Relaxed surfaces of CuBi2O6 (I4/m)

Miller indices refer to the conventional cell with roughly a = 11.0 Å, c = 9.6 Å. A slab's termination, or an adsorbate's site, needn't be the most stable one. Unless it was free, the lattice is the bulk crystal's, which may come from another functional.

A (121) slab (24 Bi, 12 Cu and 72 O atoms), relaxed in r2SCAN:
108
Lattice="9.1495 0 0 1.8079 14.4547 0 0 0 27.875" pbc="T T F"
O 8.513 2.063 7.385
O 10.166 12.942 7.731
Cu 8.411 0.331 7.986
O 2.372 2.321 8.028
O 5.031 2.582 8.123
Bi 0.491 3.526 8.219
O 2.129 4.808 8.251
Cu 3.592 3.687 8.367
O 8.153 4.918 8.369
Bi 4.658 7.4 8.53
O 5.108 9.488 8.7
O 4.776 5.024 8.871
O 2.685 14.403 9.023
Bi 2.318 12.263 9.123
O 2.325 10.212 9.188
O 6.889 0.203 9.357
O 6.54 7.013 9.374
O 3.826 0.002 9.559
Bi 6.682 5.015 9.843
Bi 2.179 1.287 9.915
Bi 5.323 1.569 9.866
O 0.54 2.636 10.143
O 4.114 12.045 10.226
O 6.808 2.979 10.431
Bi 4.061 9.934 10.389
O 3.617 2.605 10.596
O 4.083 7.802 10.581
O 7.076 12.321 10.781
O 10.308 12.332 10.855
Cu 5.492 13.385 11.208
Bi 8.751 13.681 11.255
O 8.319 4.842 11.358
Cu 8.411 2.81 11.613
O 2.219 0.137 11.679
O 5.488 0.587 11.741
O 5.704 9.629 11.732
O 5.74 5.686 11.758
Cu 5.683 7.646 11.791
O 8.367 0.659 11.896
O 8.713 9.775 12.035
O 2.769 10.091 12.146
Bi 7.096 11.045 12.465
Cu 10.369 11.285 12.555
O 0.819 2.485 12.901
O 7.329 7.413 12.976
O 5.568 12.443 12.967
O 8.777 12.407 12.955
Bi 0.814 0.326 13.179
O 7.374 3.158 13.247
Bi 7.269 5.325 13.167
O 4.396 7.692 13.528
O 2.589 12.702 13.486
O 1.292 7.559 13.626
Bi 8.718 8.747 13.891
Bi 2.875 9.066 13.987
O 10.301 10.254 14.252
O 9.004 5.111 14.392
O 7.197 10.121 14.35
O 2.411 0.2 14.631
Bi 8.972 3.032 14.699
Bi 4.324 12.488 14.71
O 2.816 5.406 14.922
O 6.026 5.37 14.911
O 4.264 10.4 14.901
O 8.966 0.874 14.977
Cu 1.224 6.528 15.323
Bi 4.497 6.768 15.413
O 8.824 7.722 15.732
O 2.88 8.038 15.843
O 1.418 2.7 15.981
O 4.297 2.772 16.137
O 5.889 8.184 16.146
Cu 5.91 10.167 16.087
O 5.854 12.127 16.119
O 7.566 3.221 16.198
Cu 1.374 0.548 16.265
O 3.274 12.97 16.519
Bi 2.842 4.132 16.623
Cu 6.102 4.428 16.67
O 1.285 5.481 17.023
O 4.517 5.492 17.097
O 6.168 0.754 17.282
O 7.51 10.01 17.298
O 2.977 0.379 17.446
Bi 7.532 7.878 17.489
O 0.096 0.722 17.735
O 7.479 5.768 17.651
Bi 4.462 1.789 18.012
Bi 7.606 2.071 17.963
Bi 4.911 12.798 18.034
O 5.959 3.357 18.318
O 2.896 3.155 18.521
O 5.052 10.8 18.503
O 9.268 7.601 18.69
Bi 9.275 5.55 18.755
O 8.908 3.41 18.855
O 6.818 12.788 19.006
O 6.485 8.325 19.178
Bi 6.934 10.413 19.348
O 3.441 12.895 19.508
Cu 8.001 14.125 19.51
O 9.464 13.005 19.626
Bi 1.953 14.287 19.658
O 4.755 0.775 19.754
O 7.413 1.037 19.849
Cu 1.374 3.027 19.892
O 1.427 4.871 20.146
O 1.272 1.295 20.493

A (112) slab (24 Bi, 12 Cu and 72 O atoms, net moment 1.1 μB), relaxed in r2SCAN with the first 36 atoms held:
108
Lattice="9.1495 0 0 0 15.6618 0 0 0 26.3663" pbc="T T F"
Cu 6.14 3.977 11.306
Bi 0.087 6.385 11.28
Bi 8.888 1.446 11.491
Bi 2.84 3.712 11.456
O 8.185 8.264 11.773
O 5.377 13.015 11.768
O 8.294 13.358 11.815
O 2.121 12.626 11.925
O 7.668 3.036 12.194
O 1.495 2.304 12.303
O 1.604 7.398 12.346
O 4.412 2.647 12.351
Bi 0.901 14.215 12.628
Bi 6.949 11.95 12.662
Bi 0.553 9.277 12.839
Cu 3.648 11.685 12.812
O 6.018 4.867 13.082
O 9.139 5.527 13.213
O 9.125 0.433 13.33
O 2.919 4.823 13.253
O 2.629 15.098 13.428
O 5.277 10.795 13.53
O 2.32 10.139 13.615
O 8.512 10.867 13.592
Bi 7.763 4.119 14.01
Cu 1.491 1.456 14.116
Cu 1.596 6.375 14.053
Bi 4.473 3.712 14.158
O 3.724 12.626 14.577
O 6.959 12.698 14.639
O 0.766 13.353 14.554
O 0.457 8.394 14.74
O 3.111 7.398 14.839
O 0.168 3.008 14.915
O 3.097 2.304 14.956
O 6.218 2.964 15.086
O 8.011 12.335 6.523
Bi 0.699 13.318 6.801
Bi 7.233 10.432 6.886
O 1.974 11.637 6.886
Cu 3.672 11.561 7.412
Bi 6.181 14.325 7.361
O 5.923 4.825 7.619
O 2.638 4.291 7.709
O 8.183 15.047 7.706
O 5.655 0.619 7.799
O 9.142 4.224 7.836
O 5.403 10.983 7.915
Bi 7.359 1.8 8.312
Bi 7.866 5.767 8.315
O 8.35 10.053 8.479
Bi 4.455 3.881 8.627
Cu 1.371 3.456 8.756
O 3.706 12.764 8.86
O 0.661 13.423 8.925
O 6.569 13.475 9.206
O 9.062 7.409 9.444
Cu 8.766 14.801 9.459
O 0.13 2.363 9.608
O 2.819 2.655 9.615
O 6.005 2.842 9.679
Bi 5.364 11.97 9.927
Bi 1.885 11.693 10.013
O 7.601 0.454 10.086
Cu 8.293 9.178 10.092
O 7.596 5.328 10.405
O 4.467 4.805 10.506
O 1.415 4.929 10.556
O 6.89 10.796 10.844
O 0.813 15.311 10.805
O 3.78 10.919 10.932
O 0.724 10.088 10.958
Cu 8.537 11.843 15.435
Bi 2.52 14.226 15.379
Bi 2.242 9.277 15.484
Bi 5.301 11.599 15.515
O 4.621 4.981 15.807
O 1.663 0.442 15.861
O 1.532 5.525 15.858
O 7.577 4.918 15.973
O 4.282 15.178 16.104
O 4.018 10.151 16.193
O 0.967 10.854 16.158
O 7.08 10.798 16.457
Cu 6.204 3.853 16.707
Bi 3.364 6.393 16.748
Bi 0.467 3.961 16.824
Bi 3.429 1.509 16.943
O 8.649 12.766 17.137
O 5.486 12.907 17.12
O 2.473 13.368 17.302
O 2.265 8.476 17.412
O 5.109 2.611 17.469
O 2.08 2.839 17.649
Cu 4.67 14.451 17.745
O 4.724 7.767 17.787
Bi 1.356 11.766 17.995
Cu 3.773 9.251 18.194
Bi 7.099 11.893 18.43
O 3.882 0.21 18.505
O 6.303 4.7 18.479
O 7.243 5.449 18.739
O 5.209 10.011 18.944
O 2.883 10.719 18.871
O 5.305 13.882 19.296
O 9.087 11.384 19.362
O 2.217 5.964 19.667
O 1.114 5.492 19.796

A (101) slab (16 Bi, 8 Cu and 48 O atoms), relaxed in r2SCAN:
72
Lattice="9.1495 0 0 -2.4472 8.8161 0 0 0 28.5308" pbc="T T F"
O -0.369 7.993 7.203
Bi 6.625 8.068 7.248
O 0.777 1.292 8.071
O 4.402 1.817 8.063
O 6.922 2.131 8.301
Bi 2.819 0.6 8.408
O -0.813 4.475 8.386
O 6.606 6.481 8.495
Cu 5.841 0.731 8.561
O 2.145 8.142 8.741
O 4.883 8.444 8.727
Bi -0.475 2.609 9.288
Cu 7.494 5.435 9.656
O 1.324 3.166 10.255
O 2.635 0.228 10.465
O 0.671 6.173 10.709
O -0.229 0.988 10.753
O 7.894 4.08 10.847
Bi 5.182 8.135 10.82
O 5.852 0.481 10.922
Bi 1.952 7.781 10.864
O 6.782 6.591 10.974
O 3.712 6.568 11.124
Cu 1.503 1.197 11.766
Bi 0.641 4.405 11.828
O 3.138 1.462 12.927
O 0.665 2.509 12.935
O 5.407 7.969 12.892
O 2.411 4.63 12.954
O 2.059 7.562 12.969
Cu 3.643 6.373 13.126
Bi 6.95 6.561 13.094
O -0.919 8.196 13.115
O 5.26 5.221 13.305
O -0.587 5.21 13.401
Bi 2.304 2.944 14.244
Bi 0.761 8.57 14.275
O 3.653 6.304 15.117
O 6.955 6.293 15.213
O 3.984 3.318 15.403
Bi 5.265 4.953 15.424
Cu -0.578 5.141 15.393
O 4.847 0.189 15.584
O 2.374 1.236 15.591
O 6.808 3.545 15.626
O 1.006 3.952 15.55
O 0.654 6.884 15.564
Bi 2.425 7.109 16.69
Cu 4.009 1.5 16.753
O -0.647 4.946 17.394
O 5.433 4.923 17.544
O -0.339 2.217 17.597
Bi 7.033 3.379 17.699
Bi 1.113 3.733 17.655
O 4.32 7.434 17.672
O 5.742 1.71 17.766
O 2.394 5.341 17.81
O 2.877 2.47 18.054
O 1.742 8.348 18.263
Cu 4.721 6.079 18.863
Bi 5.987 0.089 19.231
O 7.332 3.069 19.792
O 0.92 3.372 19.778
Cu -0.328 1.967 19.958
O 5.609 5.032 20.024
Bi 2.694 2.098 20.111
O 3.879 7.039 20.132
O 7.74 0.566 20.218
O 4.736 1.406 20.447
O 1.11 0.881 20.456
Bi 5.59 3.446 21.271
O 3.434 3.52 21.317

A (123) slab (32 Bi, 16 Cu and 96 O atoms), relaxed in r2SCAN with the first 53 atoms held:
144
Lattice="9.1495 0 0 2.4472 23.8392 0 0 0 25.0912" pbc="T T F"
Bi 2.534 0.506 10.85
Bi 3.348 8.452 10.848
Cu 4.043 16.402 10.923
O 1.482 2.442 11.016
O 2.423 10.423 11.22
Bi 9.396 6.226 11.266
Bi 10.21 14.172 11.265
O 2.905 18.509 11.258
Cu 11.035 21.977 11.285
Cu 6.096 5.99 11.459
O 5.076 9.459 11.486
Bi 6.92 13.795 11.479
O 5.558 17.544 11.524
Bi 7.735 21.742 11.478
O 4.051 1.686 11.728
Cu 3.938 11.565 11.821
Bi 3 3.622 11.894
Bi 4.632 19.515 11.896
O 7.724 5.235 12.318
O 2.615 13.23 12.345
O 3.413 21.201 12.319
O 1.81 5.316 12.366
O 4.767 4.603 12.513
O 5.544 12.544 12.505
O 8.665 13.216 12.521
O 9.307 20.844 12.54
O 6.389 20.498 12.551
O 3.214 7.93 12.892
O 10.271 15.528 12.865
O 4.039 15.874 12.853
O 10.912 23.156 12.884
O 4.884 23.829 12.9
O 6.171 7.217 13.039
O 9.406 7.298 13.087
O 7.016 15.171 13.085
O 7.813 23.142 13.059
Bi 4.981 8.911 13.51
Bi 5.796 16.858 13.509
Cu 4.043 0.968 13.584
O 3.93 10.847 13.677
O 2.905 3.075 13.918
Cu 1.885 6.543 13.946
Bi 2.693 14.631 13.927
O 4.87 18.828 13.881
Bi 3.508 22.577 13.925
Bi 7.735 6.307 14.138
Cu 8.543 14.395 14.12
O 7.524 17.864 14.147
Bi 9.367 22.201 14.14
O 5.558 2.11 14.185
O 6.499 10.091 14.388
Bi 4.632 4.081 14.557
Bi 5.447 12.027 14.555
O 1.571 2.796 6.538
O 9.517 7.59 7.198
O 1.075 3.487 7.433
O 5.776 5.756 7.441
O 10.703 22.451 7.516
O 9.618 8.815 7.636
O 3.586 14.356 7.599
O 7.16 14.165 7.676
O 9.694 14.575 7.707
O 7.452 21.715 7.713
O 2.835 6.263 7.785
O 4.811 21.525 7.838
O 10.711 17.606 7.979
Bi 3.563 23.159 8.018
Cu 1.975 7.806 8.089
Bi 2.206 15.713 8.253
Bi 7.708 5.356 8.526
Bi 5.289 13.521 8.62
Bi 9.3 21.538 8.647
Cu 8.505 13.619 8.737
O 3.233 8.967 8.815
O 2.215 1.348 8.88
Bi 4.387 5.505 8.864
Cu 6.211 20.966 8.861
Bi 3.043 18.951 9.035
O 3.94 16.947 9.095
Bi 2.275 11.192 9.197
Cu 1.377 3.02 9.281
O 7.208 12.64 9.712
O 9.993 12.793 9.711
O 3.254 4.049 9.809
O 9.463 4.598 9.794
O 7.686 20.407 9.84
O 10.801 20.638 9.813
O 6.18 4.778 9.913
O 7.94 6.908 9.948
O 4.035 12.103 9.898
O 4.976 19.968 9.868
O 3.321 23.161 10.179
O 1.58 7.494 10.289
O 2.434 15.372 10.308
O 5.368 14.713 10.381
O 9.329 22.717 10.388
O 6.28 22.787 10.369
O 4.617 6.813 10.461
O 8.457 14.978 10.485
Cu 6.457 19.953 14.58
O 7.224 13.114 14.922
O 3.317 5.737 14.99
O 4.217 13.623 15.044
O 11.159 21.448 14.96
O 10.259 13.95 15.15
O 5.052 21.668 15.054
O 6.281 5.296 15.253
O 8.002 21.073 15.279
O 1.762 7.865 15.378
O 7.751 8.055 15.412
O 9.194 5.773 15.451
O 0.89 0.068 15.575
O 3.893 0.509 15.561
O 4.683 8.544 15.559
O 2.923 15.999 15.599
O 5.628 16.431 15.585
O 9.699 23.724 15.56
O 8.262 15.313 15.815
Cu 7.228 9.704 15.999
Bi 7.582 17.31 16.133
Bi 5.692 1.495 16.285
O 6.73 19.171 16.437
O 4.639 3.401 16.467
Bi 3.449 7.181 16.508
O 6.295 11.324 16.552
Cu 4.439 15.318 16.563
Cu 11.138 23.07 16.624
Bi 5.109 22.999 16.655
Bi 9.273 7.511 16.861
Bi 7.325 13.311 17.027
Bi 10.487 15.315 16.963
O 9.358 17.433 17.091
Cu 6.449 5.538 17.26
O 8.449 9.443 17.308
Bi 8.26 20.967 17.412
O 5.818 14.581 17.504
O 6.836 3.842 17.615
O 9.909 22.224 17.644
O 4.901 6.418 17.691
O 3.25 14.713 17.727
O 6.706 22.389 17.762
O 3.396 22.646 17.764
O 7.955 6.381 17.972
O 1.914 7.234 17.958

A (111) slab (32 Bi, 16 Cu and 96 O atoms), relaxed in r2SCAN with the first 56 atoms held:
144
Lattice="14.5673 0 0 6.1482 13.2064 0 0 0 26.432" pbc="T T F"
O 2.487 4.323 10.899
Bi 1.328 2.562 11.049
O 9.032 9.359 10.987
Bi 7.807 0.092 11.096
Cu 7.064 9.219 11.321
O 5.721 0.08 11.438
Bi 13.46 6.865 11.363
O 5.089 9.016 11.461
O 0.368 0.748 11.554
O 12.296 5.107 11.551
O 3.038 1.424 11.861
O 11.826 10.271 11.865
O 12.253 2.092 11.978
O 4.465 6.362 11.954
Cu 17.058 6.159 12.094
Bi 10.662 8.513 12.053
O 9.539 6.749 12.239
Bi 10.167 2.079 12.32
O 15.09 6.019 12.429
Bi 8.227 12.816 12.367
O 7.067 11.055 12.517
O 8.117 1.66 12.621
O 13.977 12.049 12.782
O 14.974 2.992 12.906
O 12.214 7.274 13.02
O 7.019 8.075 12.962
Bi 11.905 11.991 13.108
Cu 13.918 1.312 13.169
Cu 11.339 5.503 13.263
Bi 4.934 8.03 13.324
O 19.191 12.748 13.412
O 10.283 3.823 13.526
O 9.819 11.946 13.47
O 17.428 7.972 13.65
O 2.573 5.155 13.811
O 9.771 8.967 13.915
O 10.168 0.796 14.003
Bi 15.091 4.736 14.112
Bi 8.612 7.205 14.065
O 1.151 0.066 14.194
Cu 8.2 0.657 14.338
Bi 6.176 11.509 14.379
O 6.225 0.453 14.478
O 13.005 4.724 14.454
O 7.652 5.392 14.571
O 5.013 9.75 14.567
O 12.961 1.708 14.881
O 10.322 6.067 14.878
O 4.969 6.735 14.994
O 11.749 11.005 14.971
Cu 9.774 10.802 15.111
Bi 17.946 13.156 15.07
Bi 17.45 6.723 15.337
Bi 9.362 4.253 15.383
O 7.806 10.663 15.445
O 8.203 2.492 15.533
O 4.403 3.279 7.368
O 9.456 11.877 7.648
Bi 11.488 12.042 7.601
O 16.711 8.454 7.687
O 9.571 0.349 8.063
O 16.176 4.762 8.097
Bi 7.099 8.429 8.074
O 9.159 8.952 8.109
Bi 15.175 11.56 8.063
O 8.96 5.694 8.316
Bi 6.171 2.529 8.365
O 4.815 8.664 8.482
O 13.902 9.436 8.535
Cu 17.908 9.68 8.495
O 5.224 0.62 8.686
O 11.491 1.958 8.778
O 12.721 4.799 8.782
Cu 14.516 4.791 8.79
Bi 3.311 3.995 8.92
O 4.635 5.599 8.963
O 9.871 5.905 9.076
O 11.344 10.702 9.192
Cu 9.767 1.689 9.255
O 16.506 10.521 9.34
Bi 9.168 10.612 9.291
O 2.507 1.948 9.362
Bi 15.557 8.403 9.351
O 7.096 10.156 9.44
O 14.481 6.565 9.51
O 7.903 1.579 9.636
O 13.801 11.69 9.73
O 14.354 3.142 9.783
O 6.787 7.421 9.909
O 4.942 2.8 10.051
Bi 12.203 3.339 10.146
Bi 4.675 7.306 10.08
Cu 12.878 9.865 10.127
Cu 4.066 1.018 10.254
O 11.909 8.102 10.371
O 10.012 3.156 10.473
O 17.104 7.452 10.529
O 9.169 12.391 10.505
O 9.902 0.347 11.086
O 14.367 8.829 11.102
O 15.356 6.468 15.345
O 17.038 11.193 15.331
O 7.669 7.629 15.927
O 14.302 12.571 15.904
O 15.246 3.66 15.959
O 19.497 11.919 16.062
Cu 6.625 5.798 16.179
Bi 13.055 3.476 16.286
Cu 18.527 10.157 16.305
O 5.749 4.017 16.383
Bi 12.162 12.717 16.352
O 10.05 12.6 16.523
O 10.905 3.673 16.648
O 17.605 8.332 16.701
O 2.787 5.237 16.797
O 10.777 0.251 16.921
O 9.743 9.864 16.992
O 8.184 4.867 17.071
Bi 7.67 9.41 17.141
O 14.898 9.501 17.092
Bi 15.848 11.62 17.082
Cu 15.491 5.127 17.177
O 5.495 9.321 17.241
O 0.833 0.917 17.355
O 6.054 1.218 17.468
Bi 7.379 2.821 17.512
Cu 10.742 2.024 17.643
O 12.537 2.017 17.65
O 13.766 4.859 17.653
O 5.468 6.197 17.747
Cu 13.497 10.343 17.937
O 17.502 10.585 17.898
O 12.023 11.36 17.951
O 1.737 1.128 18.124
Bi 4.521 4.289 18.07
O 9.082 2.053 18.335
O 7.68 11.071 18.322
O 15.687 6.468 18.37
Bi 16.23 8.463 18.368
Bi 9.741 11.591 18.358
O 14.694 11.568 18.746
Bi 5.351 7.981 18.833
O 7.383 8.147 18.785
O 6.289 3.537 19.065

A (100) slab (16 Bi, 8 Cu and 48 O atoms), relaxed in r2SCAN:
72
Lattice="9.4637 0 0 0 11.0745 0 0 0 24.5451" pbc="T T F"
O 0 9.421 7.483
O 3.266 9.814 7.709
O 6.198 9.814 7.709
Bi 3.12 1.591 8.322
Bi 6.344 1.591 8.322
O 4.732 3.172 8.543
O 1.277 2.915 8.681
O 8.187 2.915 8.681
Bi 1.597 9.445 8.817
Bi 7.867 9.445 8.817
Cu 0 1.618 8.959
Cu 4.732 9.578 8.994
O 1.508 7.24 9.137
O 7.955 7.24 9.137
O 4.732 7.305 9.078
O 1.389 0.435 9.208
O 8.075 0.435 9.208
O 4.732 0.407 9.279
O 3.217 4.993 10.324
O 6.246 4.993 10.324
O 0 9.101 10.266
O 3.166 9.203 10.288
O 6.297 9.203 10.288
Cu 4.732 3.642 10.422
O 0 5.102 10.378
Cu 0 7.127 10.435
O 3.235 2.392 10.516
O 6.229 2.392 10.516
Bi 3.165 7.098 10.48
Bi 6.299 7.098 10.48
Bi 1.588 3.681 10.661
Bi 7.875 3.681 10.661
O 0 2.406 11.113
O 1.538 7.013 11.775
O 7.926 7.013 11.775
O 4.732 7.109 11.909
O 4.732 3.971 12.622
O 1.538 4.068 12.756
O 7.926 4.068 12.756
O 0 8.675 13.418
Bi 1.589 7.399 13.87
Bi 7.875 7.399 13.87
O 3.235 8.689 14.015
O 6.228 8.689 14.015
Cu 0 3.954 14.096
Bi 3.165 3.983 14.051
Bi 6.299 3.983 14.051
Cu 4.732 7.439 14.109
O 3.166 1.877 14.243
O 6.297 1.877 14.243
O 0 5.979 14.153
O 3.217 6.087 14.207
O 6.246 6.087 14.207
O 0 1.98 14.265
O 1.389 10.646 15.323
O 8.075 10.646 15.323
O 4.732 10.674 15.252
O 1.508 3.841 15.394
O 7.955 3.841 15.394
Cu 4.732 1.503 15.537
O 4.732 3.775 15.453
Cu 0 9.463 15.572
Bi 1.597 1.636 15.714
Bi 7.867 1.636 15.714
O 1.277 8.165 15.85
O 8.187 8.165 15.85
O 4.732 7.909 15.988
Bi 3.12 9.49 16.209
Bi 6.344 9.49 16.209
O 3.266 1.267 16.822
O 6.198 1.267 16.822
O 0 1.66 17.049
